Relaxed surfaces of Ba2ZnMgPt2 (P-4m2)

Miller indices refer to the conventional cell with roughly a = 4.6 Å, c = 7.5 Å. A slab's termination, or an adsorbate's site, needn't be the most stable one. Unless it was free, the lattice is the bulk crystal's, which may come from another functional.

A (001) slab (4 Ba, 2 Mg, 4 Pt and 2 Zn atoms), relaxed in r2SCAN:
12
Lattice="4.3868 0 0 0 4.3868 0 0 0 29.3355" pbc="T T F"
Ba 0 2.193 7.828
Pt 2.193 0 9.15
Zn 0 0 10.59
Mg 2.193 2.193 10.613
Pt 0 2.193 12.181
Ba 2.193 0 13.312
Ba 0 2.193 16.024
Pt 2.193 0 17.155
Zn 0 0 18.745
Mg 2.193 2.193 18.722
Pt 0 2.193 20.186
Ba 2.193 0 21.508
